Relaxed point defects in Ca3Al2As4 (C2/c)

Each is one defect in a periodic cell, named by the atoms that it adds and removes. Nearby atoms may have rearranged, and its site needn't be the most stable one. Unless it was free, the lattice is the bulk crystal's, which may come from another functional.

One interstitial H atom (Al12As24Ca18H, charge +1), loosely relaxed in r2SCAN:
55
Lattice="0 -10.1083 0 -6.558 -5.0541 -6.6591 12.9116 0 -6.5954" pbc="T T T"
Ca 6.357 -11.084 -11.593
Al 2.526 -13.919 -10.541
Al 9.028 -8.878 -10.532
As 4.351 -9.227 -10.354
As 4.923 -13.435 -10.105
Ca 4.796 -6.367 -10.054
As 1.34 -11.849 -9.785
Ca 1.461 -8.817 -9.786
As 7.805 -6.819 -9.779
Ca 7.846 -3.785 -9.772
As 8.446 -11.039 -9.55
As 1.917 -5.946 -9.524
Al 3.733 -11.364 -9.34
Al 10.173 -6.426 -9.272
Ca -0.074 -14.166 -8.275
Ca 6.404 -9.144 -8.278
Al 9.051 -11.372 -7.211
Al -3.928 -11.319 -7.239
Al 2.594 -6.312 -7.213
As 4.413 -11.004 -7.026
As -2.096 -5.89 -6.953
As 10.897 -5.935 -7.027
As -1.522 -11.799 -6.777
Ca -1.635 -8.782 -6.834
Ca 11.319 -8.825 -6.751
As 4.983 -6.793 -6.769
Ca 4.86 -3.763 -6.8
As 11.454 -1.752 -6.82
As -5.162 -13.4 -6.514
Ca 1.518 -11.402 -6.462
As 1.391 -8.39 -6.466
Ca -5.028 -6.338 -6.469
As 7.855 -3.336 -6.466
Ca 7.976 -6.359 -6.4
Al -2.797 -13.806 -6.151
As -4.551 -9.192 -6.243
As 8.427 -9.231 -6.201
As 1.962 -4.164 -6.204
Al 3.79 -8.863 -6.012
Al 10.25 -3.798 -6.012
Ca 0.067 -6.12 -4.987
Ca 6.432 -0.994 -4.935
Al 2.634 -3.785 -3.891
As -2.089 -4.32 -3.843
As 4.43 -9.22 -3.678
Ca -1.552 -11.344 -3.539
As -1.479 -8.382 -3.48
Ca 4.906 -6.346 -3.463
As 5.015 -3.297 -3.386
Ca 1.543 -8.818 -3.129
As 1.414 -1.735 -3.134
As 2.016 -5.936 -2.899
Al 3.811 -1.237 -2.652
H -2.373 -3.351 -2.636
Ca 0.016 -4.077 -1.657

One interstitial H atom (Al12As24Ca18H, charge -1), loosely relaxed in r2SCAN:
55
Lattice="0 -10.1083 0 -6.558 -5.0541 -6.6591 12.9116 0 -6.5954" pbc="T T T"
Ca 6.356 -11.098 -11.595
H 3.858 -5.12 -11.484
Al 2.755 -14.135 -10.669
As 4.357 -9.195 -10.401
Ca 4.804 -6.331 -10.064
As 5.007 -13.3 -9.919
Ca 1.461 -8.837 -9.864
As 1.383 -11.884 -9.843
As 7.825 -6.788 -9.809
Ca 7.958 -3.756 -9.769
As 8.408 -10.99 -9.569
As 1.858 -5.976 -9.483
Al 3.717 -11.31 -9.325
Ca -0.058 -14.151 -8.327
Ca 6.36 -9.1 -8.324
Al -3.92 -11.368 -7.257
Al 9.056 -11.347 -7.251
Al 2.565 -6.294 -7.202
As -2.08 -5.948 -7.073
As 4.386 -10.94 -7.005
As 10.91 -6.014 -7.037
As 11.473 -1.81 -6.97
As -1.524 -11.837 -6.804
Ca -1.635 -8.812 -6.791
As 4.968 -6.753 -6.77
Ca 4.856 -3.721 -6.813
As -5.124 -13.446 -6.513
Ca 1.488 -11.374 -6.503
Ca -5.005 -6.361 -6.539
As 7.876 -3.322 -6.468
Ca 11.301 -8.958 -6.449
As 1.37 -8.365 -6.446
Ca 7.998 -6.357 -6.422
As -4.563 -9.221 -6.275
As 8.335 -9.208 -6.267
As 1.941 -4.138 -6.22
Al -2.724 -3.813 -6.076
Al 10.282 -3.828 -6.082
Al 3.767 -8.815 -6.001
Ca -0.05 -6.042 -4.994
Ca 6.441 -0.963 -4.947
Al -3.883 -8.851 -3.961
Al 2.626 -3.792 -3.917
As -2.073 -4.189 -3.762
As 4.407 -9.194 -3.685
Ca -1.6 -11.416 -3.461
As -1.489 -8.383 -3.548
Ca 4.946 -6.34 -3.46
As 5.014 -3.309 -3.465
Ca 1.495 -8.809 -3.154
As 1.426 -1.729 -3.179
As 2.025 -5.948 -2.932
Al -2.683 -6.341 -2.753
Al 3.813 -1.245 -2.724
Ca -0.021 -4.11 -1.711
